Relaxed surfaces of Hf5Sn2 (Cmcm)

Miller indices refer to the conventional cell with roughly a = 4.2 Å, b = 36.1 Å, c = 4.2 Å. A slab's termination, or an adsorbate's site, needn't be the most stable one. Unless it was free, the lattice is the bulk crystal's, which may come from another functional.

A (010) slab (10 Hf and 4 Sn atoms), relaxed in RPBE with the first 6 atoms held:
14
Lattice="4.2463 0 0 0 4.2467 0 0 0 30.61" pbc="T T F"
Sn 1.062 0 12.35
Hf 3.185 2.123 12.786
Hf 1.062 0 15.28
Sn 3.185 2.123 15.759
Hf 3.185 0 18.014
Hf 1.062 2.123 18.076
Sn 3.185 2.123 7.709
Hf 1.062 0 7.843
Hf 3.185 0 10.086
Hf 1.062 2.123 10.086
Hf 1.062 0 20.415
Hf 3.185 2.123 20.368
Hf 3.185 0 22.741
Sn 1.062 2.123 22.843

A (010) slab with H added as an adsorbate (1 H, 20 Hf and 8 Sn atoms), relaxed in RPBE with the first 20 atoms held:
29
Lattice="4.2463 4.2467 0 -4.2463 4.2467 0 0 0 30.61" pbc="T T F"
Sn -1.062 2.123 6.459
Sn -1.062 6.37 6.459
Hf -3.185 4.247 6.593
Hf 1.062 4.247 6.593
Hf 1.062 2.123 8.836
Hf -1.062 4.247 8.836
Hf 3.185 4.247 8.836
Hf 1.062 6.37 8.836
Sn -3.185 4.247 11.1
Sn 1.062 4.247 11.1
Hf -1.062 2.123 11.536
Hf -1.062 6.37 11.536
Hf -3.185 4.247 14.03
Hf 1.062 4.247 14.03
Sn -1.062 2.123 14.509
Sn -1.062 6.37 14.509
Hf 1.062 2.123 16.826
Hf -1.062 4.247 16.764
Hf 3.185 4.247 16.764
Hf 1.062 6.37 16.826
Hf -1.063 2.143 19.081
Hf 1.066 4.247 19.133
Hf -1.063 6.35 19.081
Hf -3.188 4.247 19.152
Hf -1.055 4.247 21.543
Sn 1.031 2.102 21.55
Sn 1.031 6.391 21.55
Hf 3.097 4.247 21.852
H 3.762 4.247 23.593

A (010) slab with H added as an adsorbate (1 H, 20 Hf and 8 Sn atoms), relaxed in RPBE with the first 20 atoms held:
29
Lattice="4.2463 4.2467 0 -4.2463 4.2467 0 0 0 30.61" pbc="T T F"
Sn 1.062 2.123 6.517
Sn 1.062 6.37 6.517
Hf -1.062 4.247 6.619
Hf 3.185 4.247 6.619
Hf -3.185 4.247 8.945
Hf 1.062 4.247 8.945
Hf -1.062 2.123 8.992
Hf -1.062 6.37 8.992
Hf 1.062 2.123 11.284
Hf -1.062 4.247 11.346
Hf 3.185 4.247 11.346
Hf 1.062 6.37 11.284
Sn -1.062 2.123 13.601
Sn -1.062 6.37 13.601
Hf -3.185 4.247 14.08
Hf 1.062 4.247 14.08
Hf -1.062 2.123 16.574
Hf -1.062 6.37 16.574
Sn -3.185 4.247 17.01
Sn 1.062 4.247 17.01
Hf 3.185 4.247 19.14
Hf 1.062 2.123 19.297
Hf -1.062 4.247 19.292
Hf 1.062 6.37 19.297
Sn -1.062 1.76 21.549
Sn -1.062 6.733 21.549
Hf -2.734 4.247 21.744
Hf 0.611 4.247 21.744
H -1.062 4.247 22.902

A (010) slab (20 Hf and 8 Sn atoms), relaxed in RPBE with the first 20 atoms held:
28
Lattice="4.2463 4.2467 0 -4.2463 4.2467 0 0 0 30.61" pbc="T T F"
Sn -1.062 2.123 6.459
Sn -1.062 6.37 6.459
Hf -3.185 4.247 6.593
Hf 1.062 4.247 6.593
Hf 1.062 2.123 8.836
Hf -1.062 4.247 8.836
Hf 3.185 4.247 8.836
Hf 1.062 6.37 8.836
Sn -3.185 4.247 11.1
Sn 1.062 4.247 11.1
Hf -1.062 2.123 11.536
Hf -1.062 6.37 11.536
Hf -3.185 4.247 14.03
Hf 1.062 4.247 14.03
Sn -1.062 2.123 14.509
Sn -1.062 6.37 14.509
Hf 1.062 2.123 16.826
Hf -1.062 4.247 16.764
Hf 3.185 4.247 16.764
Hf 1.062 6.37 16.826
Hf -1.063 2.126 19.116
Hf -1.063 6.367 19.116
Hf -3.189 4.247 19.159
Hf 1.064 4.247 19.161
Hf -1.064 4.247 21.486
Hf 3.182 4.247 21.487
Sn 1.06 2.123 21.59
Sn 1.06 6.371 21.59
